Relaxed structures from a DFT study of these cases:
- MoO2Cl2 adsorbed on a full inhibitor layer of 3-hexyne (bound by hexyne → C6H9* + ½ H2; 3.2 per nm²) on bare Ru(0001)
- the reaction MoO2Cl2 → MoOCl2* + O* at a full inhibitor layer of 3-hexyne (bound by hexyne → C6H9* + ½ H2; 3.2 per nm²) on bare Ru(0001)
- the reaction MoO2Cl2 → MoO2Cl* + Cl* at a full inhibitor layer of 3-hexyne (bound by hexyne → C6H9* + ½ H2; 3.2 per nm²) on bare Ru(0001)
- MoO2Cl2 adsorbed on a full inhibitor layer of 3-hexyne (bound by hexyne → C6H9* + ½ H2; 3.2 per nm²), less one molecule per cell, on bare Ru(0001)
- the reaction MoO2Cl2 → MoOCl2* + O* at a full inhibitor layer of 3-hexyne (bound by hexyne → C6H9* + ½ H2; 3.2 per nm²), less one molecule per cell, on bare Ru(0001)
- the reaction MoO2Cl2 → MoO2Cl* + Cl* at a full inhibitor layer of 3-hexyne (bound by hexyne → C6H9* + ½ H2; 3.2 per nm²), less one molecule per cell, on bare Ru(0001)

They can include metastable forms and reference structures, such as a clean host or a free molecule. Learned potentials proposed many of the starting structures, and made any amorphous part.

A slab (C24Cl2H36MoO2Ru100), relaxed in r2SCAN+rVV10 with the first 50 atoms held:
165
Lattice="13.485 0 0 -6.7425 11.6784 0 0 0 27.5" pbc="T T F"
Ru 0 1.557 6
Ru 2.697 1.557 6
Ru 5.394 1.557 6
Ru 8.091 1.557 6
Ru 10.788 1.557 6
Ru -1.349 3.893 6
Ru 1.348 3.893 6
Ru 4.045 3.893 6
Ru 6.742 3.893 6
Ru 9.439 3.893 6
Ru -2.697 6.229 6
Ru 0 6.229 6
Ru 2.697 6.229 6
Ru 5.394 6.229 6
Ru 8.091 6.229 6
Ru -4.046 8.564 6
Ru -1.349 8.564 6
Ru 1.348 8.564 6
Ru 4.045 8.564 6
Ru 6.742 8.564 6
Ru -5.394 10.9 6
Ru -2.697 10.9 6
Ru 0 10.9 6
Ru 2.697 10.9 6
Ru 5.394 10.9 6
Ru 1.348 0.779 8.126
Ru 4.045 0.779 8.126
Ru 6.742 0.779 8.126
Ru 9.439 0.779 8.126
Ru 12.136 0.779 8.126
Ru 0 3.114 8.126
Ru 2.697 3.114 8.126
Ru 5.394 3.114 8.126
Ru 8.091 3.114 8.126
Ru 10.788 3.114 8.126
Ru -1.349 5.45 8.126
Ru 1.348 5.45 8.126
Ru 4.045 5.45 8.126
Ru 6.742 5.45 8.126
Ru 9.439 5.45 8.126
Ru -2.697 7.786 8.126
Ru 0 7.786 8.126
Ru 2.697 7.786 8.126
Ru 5.394 7.786 8.126
Ru 8.091 7.786 8.126
Ru -4.046 10.121 8.126
Ru -1.349 10.121 8.126
Ru 1.348 10.121 8.126
Ru 4.045 10.121 8.126
Ru 6.742 10.121 8.126
Ru 10.788 1.555 10.232
Ru -1.355 3.891 10.239
Ru 1.343 3.896 10.237
Ru 4.044 3.88 10.223
Ru 6.751 3.901 10.237
Ru 9.436 3.906 10.227
Ru 2.709 6.208 10.24
Ru -4.045 8.561 10.216
Ru 1.352 8.564 10.233
Ru 4.034 8.559 10.241
Ru 6.732 8.57 10.245
Ru -2.704 10.893 10.236
Ru -0.003 10.915 10.245
Ru 5.39 10.895 10.245
Ru -0.012 1.549 10.252
Ru 2.69 1.559 10.257
Ru 5.392 1.559 10.261
Ru 8.099 1.564 10.252
Ru -2.692 6.237 10.259
Ru -0.001 6.242 10.257
Ru 5.382 6.222 10.253
Ru 8.101 6.239 10.261
Ru -1.334 8.576 10.251
Ru -5.383 10.89 10.256
Ru 2.697 10.915 10.255
Ru 1.354 0.749 12.296
Ru 6.806 0.774 12.3
Ru 8.063 3.146 12.287
Ru 10.736 3.195 12.337
Ru -1.315 5.466 12.297
Ru 1.326 5.451 12.276
Ru 6.757 5.452 12.29
Ru 2.678 7.717 12.348
Ru 5.422 7.766 12.295
Ru 6.72 10.14 12.289
Ru -1.34 10.18 12.285
Ru 12.14 0.734 12.388
Ru 4.057 0.832 12.366
Ru 9.433 0.822 12.371
Ru 0.011 3.137 12.382
Ru 2.619 3.068 12.361
Ru 5.496 3.069 12.359
Ru 4.052 5.453 12.377
Ru 9.448 5.505 12.372
Ru -2.606 7.756 12.367
Ru -0.014 7.794 12.365
Ru 8.009 7.763 12.351
Ru -4.034 10.142 12.366
Ru 4.071 10.089 12.401
Ru 1.305 10.179 12.359
C 12.127 2.27 13.82
C 4.08 3.765 13.754
C -4.052 8.466 13.755
C 2.646 9.245 13.804
C 10.824 1.727 13.875
C 4.061 2.343 13.892
C -4.055 7.045 13.903
C 1.365 8.644 13.859
C -0.369 3.006 14.539
C 4.077 4.985 14.511
C -4.036 9.701 14.495
C 3.751 9.737 14.555
H -1.468 4.858 14.742
H 4.888 7.897 14.748
H 7.318 9.913 14.737
H 1.954 5.11 14.819
H 0.429 2.419 14.991
H 5.035 5.254 14.959
H -3.083 9.937 14.973
H 3.587 10.688 15.049
H 9.318 0.779 15.097
H 7.4 5.566 15.125
H -0.116 7.656 15.084
H -0.647 10.114 15.09
H 3.798 0.685 15.24
H 6.24 1.237 15.222
C 10.147 1.488 15.217
C 0.678 8.403 15.196
C 4.131 1.726 15.276
C -0.779 4.227 15.322
C 2.883 5.351 15.349
H 9.866 5.482 15.317
C 9.362 6.452 15.299
C 4.627 8.792 15.335
C -5.241 10.149 15.278
H -5.225 11.231 15.442
H 9.668 2.434 15.5
H 0.082 4.836 15.602
H 2.878 6.418 15.573
H 7.376 7.227 15.731
H 5.549 9.279 15.653
C 7.921 6.281 15.772
C 0.097 9.69 15.773
C 5.542 1.796 15.855
H 3.429 2.261 15.927
H 5.896 2.829 15.902
H 1.413 7.98 15.889
H 0.875 10.444 15.912
H 11.739 0.2 15.965
H -3.578 7.116 15.982
H -1.3 3.951 16.249
H 4.114 8.444 16.242
C 11.108 1.022 16.31
H 2.876 4.802 16.301
H -5.297 9.661 16.259
H 11.776 1.826 16.618
H -0.381 9.499 16.736
H 7.894 5.904 16.797
H 5.562 1.371 16.86
H 10.557 0.684 17.19
Cl 1.209 2.526 17.817
O 6.825 11.156 18.081
Cl -3.394 11.24 18.155
Mo 1.322 0.435 18.713
O 1.176 0.518 20.387

A slab (C24Cl2H36MoO2Ru100), relaxed in r2SCAN+rVV10 with the first 50 atoms held:
165
Lattice="13.485 0 0 -6.7425 11.6784 0 0 0 27.5" pbc="T T F"
Ru 0 1.557 6
Ru 2.697 1.557 6
Ru 5.394 1.557 6
Ru 8.091 1.557 6
Ru 10.788 1.557 6
Ru -1.349 3.893 6
Ru 1.348 3.893 6
Ru 4.045 3.893 6
Ru 6.742 3.893 6
Ru 9.439 3.893 6
Ru -2.697 6.229 6
Ru 0 6.229 6
Ru 2.697 6.229 6
Ru 5.394 6.229 6
Ru 8.091 6.229 6
Ru -4.046 8.564 6
Ru -1.349 8.564 6
Ru 1.348 8.564 6
Ru 4.045 8.564 6
Ru 6.742 8.564 6
Ru -5.394 10.9 6
Ru -2.697 10.9 6
Ru 0 10.9 6
Ru 2.697 10.9 6
Ru 5.394 10.9 6
Ru 1.348 0.779 8.126
Ru 4.045 0.779 8.126
Ru 6.742 0.779 8.126
Ru 9.439 0.779 8.126
Ru 12.136 0.779 8.126
Ru 0 3.114 8.126
Ru 2.697 3.114 8.126
Ru 5.394 3.114 8.126
Ru 8.091 3.114 8.126
Ru 10.788 3.114 8.126
Ru -1.349 5.45 8.126
Ru 1.348 5.45 8.126
Ru 4.045 5.45 8.126
Ru 6.742 5.45 8.126
Ru 9.439 5.45 8.126
Ru -2.697 7.786 8.126
Ru 0 7.786 8.126
Ru 2.697 7.786 8.126
Ru 5.394 7.786 8.126
Ru 8.091 7.786 8.126
Ru -4.046 10.121 8.126
Ru -1.349 10.121 8.126
Ru 1.348 10.121 8.126
Ru 4.045 10.121 8.126
Ru 6.742 10.121 8.126
Ru 2.702 1.549 10.237
Ru 10.786 1.539 10.23
Ru -1.355 3.885 10.239
Ru 1.328 3.901 10.216
Ru 4.052 3.886 10.212
Ru 6.747 3.902 10.231
Ru 9.419 3.908 10.23
Ru 2.7 6.209 10.223
Ru -4.047 8.564 10.223
Ru -1.332 8.57 10.247
Ru 1.35 8.564 10.23
Ru 4.035 8.561 10.241
Ru 6.732 8.569 10.238
Ru -2.71 10.903 10.243
Ru 0.011 10.911 10.237
Ru -0.008 1.553 10.256
Ru 5.39 1.555 10.268
Ru 8.104 1.565 10.277
Ru -2.692 6.237 10.268
Ru 0.001 6.244 10.259
Ru 5.388 6.213 10.269
Ru 8.097 6.227 10.256
Ru -5.372 10.89 10.266
Ru 2.697 10.913 10.255
Ru 5.394 10.895 10.254
Ru 1.351 0.748 12.294
Ru 6.795 0.747 12.306
Ru 2.681 3.068 12.267
Ru 10.753 3.162 12.308
Ru 1.339 5.43 12.269
Ru -1.309 5.466 12.292
Ru 6.745 5.527 12.346
Ru 9.506 5.528 12.347
Ru 2.684 7.696 12.323
Ru 5.411 7.786 12.283
Ru 8.045 7.772 12.329
Ru 6.727 10.139 12.288
Ru -1.326 10.161 12.28
Ru 12.171 0.711 12.38
Ru 9.465 0.8 12.375
Ru 5.403 3.106 12.399
Ru 8.151 3.098 12.367
Ru 0.004 3.15 12.382
Ru 3.987 5.434 12.356
Ru -2.611 7.764 12.352
Ru -0.007 7.793 12.36
Ru -4.067 10.126 12.385
Ru 1.336 10.124 12.358
Ru 4.074 10.069 12.403
Ru 4.038 0.836 12.56
C 12.055 2.374 13.782
C -4.085 8.459 13.798
C 2.622 9.243 13.807
C 10.883 1.595 13.875
C -3.97 7.058 13.918
C 1.416 8.5 13.883
C 4.1 3.423 13.952
C 3.346 2.229 14.053
Cl -1.212 11.62 14.251
O 8.357 3.199 14.413
O 6.859 5.578 14.411
C -0.476 3.126 14.524
Mo 6.687 3.808 14.463
C 3.914 4.777 14.471
C 3.781 9.622 14.544
C -4.185 9.699 14.513
H -1.443 5.074 14.577
H 4.866 7.724 14.596
H 7.153 9.698 14.635
H 1.691 1.157 14.837
H 4.808 5.302 14.812
H 1.811 4.76 14.918
H -3.278 10.007 15.031
H 0.251 2.538 15.07
H 3.708 10.556 15.084
H 9.501 0.577 15.188
C 2.506 1.786 15.222
H 9.405 5.304 15.155
H 0.492 7.048 15.159
C -5.469 10.05 15.221
C 10.335 1.286 15.259
C -0.933 4.363 15.25
C 9.636 6.367 15.264
C 0.906 8.056 15.252
C 4.602 8.573 15.252
H -1.043 8.994 15.279
C 2.752 5.084 15.375
H -5.578 11.123 15.36
H -2.788 6.42 15.531
H 9.885 2.204 15.643
H 2.034 2.681 15.635
H 2.696 6.155 15.552
H 5.526 8.994 15.645
H -0.1 4.89 15.718
H 12.039 0.014 15.752
H 1.771 7.988 15.921
C -0.134 8.969 15.883
H -1.663 4.118 16.033
H 0.24 9.989 15.979
H 3.614 0.105 16.059
H 7.77 7.111 16.081
H 4.054 8.138 16.099
C 11.415 0.782 16.218
H 7.945 9.577 16.207
H 2.853 4.586 16.349
C 3.192 1.057 16.372
C 8.806 6.974 16.39
H 12.073 1.597 16.52
Cl 6.141 3.038 16.596
H -4.27 7.936 16.701
H 3.997 1.658 16.791
H -0.39 8.602 16.88
H 10.961 0.364 17.119
H 2.459 0.861 17.159
H 8.816 6.307 17.255

A slab (C24Cl2H36MoO2Ru100), relaxed in r2SCAN+rVV10 with the first 50 atoms held:
165
Lattice="13.485 0 0 -6.7425 11.6784 0 0 0 27.5" pbc="T T F"
Ru 0 1.557 6
Ru 2.697 1.557 6
Ru 5.394 1.557 6
Ru 8.091 1.557 6
Ru 10.788 1.557 6
Ru -1.349 3.893 6
Ru 1.348 3.893 6
Ru 4.045 3.893 6
Ru 6.742 3.893 6
Ru 9.439 3.893 6
Ru -2.697 6.229 6
Ru 0 6.229 6
Ru 2.697 6.229 6
Ru 5.394 6.229 6
Ru 8.091 6.229 6
Ru -4.046 8.564 6
Ru -1.349 8.564 6
Ru 1.348 8.564 6
Ru 4.045 8.564 6
Ru 6.742 8.564 6
Ru -5.394 10.9 6
Ru -2.697 10.9 6
Ru 0 10.9 6
Ru 2.697 10.9 6
Ru 5.394 10.9 6
Ru 1.348 0.779 8.126
Ru 4.045 0.779 8.126
Ru 6.742 0.779 8.126
Ru 9.439 0.779 8.126
Ru 12.136 0.779 8.126
Ru 0 3.114 8.126
Ru 2.697 3.114 8.126
Ru 5.394 3.114 8.126
Ru 8.091 3.114 8.126
Ru 10.788 3.114 8.126
Ru -1.349 5.45 8.126
Ru 1.348 5.45 8.126
Ru 4.045 5.45 8.126
Ru 6.742 5.45 8.126
Ru 9.439 5.45 8.126
Ru -2.697 7.786 8.126
Ru 0 7.786 8.126
Ru 2.697 7.786 8.126
Ru 5.394 7.786 8.126
Ru 8.091 7.786 8.126
Ru -4.046 10.121 8.126
Ru -1.349 10.121 8.126
Ru 1.348 10.121 8.126
Ru 4.045 10.121 8.126
Ru 6.742 10.121 8.126
Ru 2.686 1.55 10.233
Ru 8.106 1.543 10.19
Ru -0.011 1.563 10.237
Ru 10.785 1.559 10.245
Ru 1.34 3.903 10.234
Ru 4.046 3.894 10.223
Ru -0.001 6.242 10.245
Ru 2.715 6.213 10.237
Ru 5.385 6.22 10.239
Ru -4.059 8.565 10.215
Ru -1.319 8.585 10.211
Ru 1.353 8.554 10.22
Ru 4.045 8.556 10.246
Ru 6.734 8.57 10.243
Ru -2.702 10.899 10.224
Ru -0.018 10.921 10.236
Ru 2.71 10.917 10.241
Ru 5.391 10.892 10.228
Ru 5.397 1.561 10.261
Ru -1.375 3.873 10.272
Ru 6.779 3.912 10.269
Ru 9.429 3.885 10.274
Ru -2.701 6.239 10.263
Ru 8.109 6.211 10.263
Ru -5.383 10.906 10.253
Ru 6.689 0.705 12.336
Ru 1.349 0.765 12.277
Ru 4.083 0.832 12.35
Ru 2.613 3.067 12.33
Ru 5.357 3.12 12.339
Ru -1.283 5.487 12.279
Ru 1.328 5.465 12.274
Ru 2.665 7.739 12.333
Ru -2.635 7.821 12.282
Ru -0.008 7.804 12.349
Ru 5.412 7.779 12.283
Ru 8.041 7.83 12.326
Ru 1.31 10.117 12.302
Ru -4.036 10.159 12.344
Ru -1.347 10.187 12.276
Ru 6.719 10.161 12.28
Ru 12.107 0.735 12.367
Ru 9.477 0.765 12.381
Ru 0.025 3.151 12.374
Ru 4.029 5.461 12.369
Ru 4.057 10.099 12.39
Ru 8.002 3.061 12.472
Ru 6.793 5.53 12.452
Ru 10.748 3.25 12.56
Ru 9.581 5.639 12.629
O 8.03 1.348 13.593
C 3.874 3.76 13.814
C -4.215 8.479 13.835
C 2.601 9.271 13.792
C -1.127 2.118 13.858
C 4.066 2.368 13.921
C 1.334 8.644 13.868
C 11.024 1.688 13.967
C -3.532 7.254 14.056
O 10.026 4.385 14.177
Mo 8.124 4.301 14.346
C 3.796 5.013 14.498
H 1.634 5.227 14.538
C -4.155 9.776 14.473
C 3.695 9.77 14.548
C -0.115 2.829 14.553
H 7.199 10.161 14.611
H 0.778 2.262 14.811
Cl 6.79 6.252 14.803
H 4.618 7.847 14.823
H -0.898 9.931 14.944
H -3.224 9.961 15.017
H 3.534 10.733 15.017
H 3.845 0.606 15.125
H -0.411 4.919 15.08
H 4.685 5.286 15.058
C 4.222 1.628 15.237
C 2.52 5.446 15.159
H 0.015 7.613 15.236
C 0.684 8.479 15.236
C -5.359 10.344 15.18
H 9.542 0.85 15.299
H -2.215 6.12 15.301
C 4.532 8.806 15.344
H -5.269 11.427 15.316
C 10.455 1.445 15.351
H 5.301 1.533 15.411
H 2.535 6.516 15.358
C -2.883 6.976 15.392
C -0.504 3.923 15.526
H 5.538 9.184 15.529
H -2.259 7.854 15.605
C -0.079 9.734 15.647
H 0.569 10.614 15.635
H 10.128 2.415 15.741
H -1.544 3.819 15.842
H 5.236 11.654 15.867
H 1.47 8.277 15.974
H 2.359 4.92 16.11
H -5.501 9.888 16.17
C 11.466 0.827 16.319
H 2.497 2.466 16.259
Cl 7.411 3.222 16.294
H 4.073 8.605 16.322
C 3.564 2.305 16.433
H 0.133 3.9 16.412
H 9.125 5.811 16.505
H 12.229 1.547 16.614
H 4.028 3.271 16.636
C -3.832 6.765 16.569
H 8.901 7.554 16.622
H -0.5 9.62 16.649
H 10.957 0.485 17.223
H 3.673 1.683 17.323
H -3.269 6.76 17.504
